Relaxed point defects in Ba3Zr2Y2Si16N28 (Pm)

Each is one defect in a periodic cell, named by the atoms that it adds and removes. Nearby atoms may have rearranged, and its site needn't be the most stable one. Unless it was free, the lattice is the bulk crystal's, which may come from another functional.

One interstitial He atom (Ba6HeN56Si32Y4Zr4), relaxed in r2SCAN with the lattice free:
103
Lattice="0.0066 -5.9869 -9.7615 -0.0132 0 19.523 -10.3629 5.9869 0.007" pbc="T T T"
N -5.142 -2.995 -9.7
Si -5.123 -2.995 -7.848
Si -4.238 -1.433 -5.557
Si -9.482 1.563 -5.527
N -5.141 -2.996 -4.831
Y -6.8 -0.002 -3.672
Zr -1.808 -2.997 -3.635
Si -5.116 -2.996 -2.938
He -3.446 -0.002 -2.49
Ba -8.613 2.992 -2.472
N -0.82 -4.559 -2.404
N -3.505 -2.997 -2.369
N -0.819 -1.432 -2.405
N -8.813 -0.002 -2.378
N -5.96 -1.648 -2.349
N -5.96 1.644 -2.349
Si -0.935 -4.437 -0.694
Si -3.384 -2.996 -0.665
Si -0.935 -1.554 -0.695
Si -6.039 -1.428 -0.68
Si -8.551 -0.002 -0.696
Si -6.039 1.425 -0.68
N -0.154 -2.996 -0.18
N -7.686 -1.383 -0.164
N -7.686 1.38 -0.164
N -2.547 -4.397 -0.075
N -2.547 -1.594 -0.075
N -5.27 -0.002 -0.057
N -0.029 -0.002 0.046
N -5.149 -2.995 0.062
Zr -3.444 -0.002 1.098
Y -8.639 2.991 1.169
Si -5.129 -2.995 1.914
Si -0.05 -0.002 1.93
Ba -1.717 -2.995 2.417
Ba -6.912 -0.002 2.417
N -4.313 -1.593 2.47
N -1.673 -0.002 2.495
N -9.624 1.378 2.538
N -4.313 1.589 2.47
N -6.717 2.991 2.515
N -9.624 4.605 2.538
Si -4.246 -1.433 4.206
Si -1.807 -0.002 4.239
Si -4.246 1.43 4.206
Si -9.488 1.563 4.235
Si -6.981 2.991 4.204
Si -9.488 4.42 4.234
N -5.046 -0.002 4.636
N -2.603 -1.451 4.729
N -2.603 1.447 4.729
N -7.844 1.602 4.716
N -7.844 4.381 4.715
N -10.299 2.992 4.797
N -5.148 -2.995 4.931
N -0.028 -0.002 4.942
Zr -1.814 -2.993 6.126
Y -6.805 -0.002 6.09
Si -5.123 -2.994 6.823
Si -0.064 -0.002 6.8
Ba -8.62 2.992 7.289
N -0.825 -4.559 7.357
N -3.512 -2.993 7.393
N -5.965 -1.646 7.412
N -0.827 -1.431 7.357
N -8.819 -0.002 7.383
N -5.965 1.642 7.412
Si -0.941 -4.437 9.067
Si -3.39 -2.995 9.096
Si -0.941 -1.553 9.067
Si -6.045 -1.428 9.082
Si -8.557 -0.002 9.065
Si -6.045 1.424 9.082
N -0.161 -2.995 9.582
N -7.692 -1.383 9.598
N -7.692 1.38 9.598
N -2.554 -4.396 9.686
N -2.553 -1.593 9.686
N -5.276 -0.002 9.705
N -0.036 -0.002 9.807
Zr -3.45 -0.002 10.857
Y -8.645 2.992 10.93
Si -0.056 -0.002 11.691
Ba -1.724 -2.995 12.179
N -4.32 -1.593 12.231
Ba -6.918 -0.002 12.178
N -4.32 1.59 12.231
N -1.68 -0.002 12.256
N -9.63 1.378 12.299
N -6.724 2.992 12.276
N -9.63 4.605 12.299
Si -1.814 -0.002 14
Si -4.252 1.43 13.966
Si -6.987 2.992 13.965
Si -9.495 4.421 13.996
N -5.053 -0.002 14.397
N -2.609 -1.451 14.49
N -2.609 1.448 14.49
N -7.85 1.602 14.477
N -7.851 4.381 14.477
N -10.305 2.992 14.559
N -0.034 -0.002 14.704
Si -0.07 -0.002 16.562
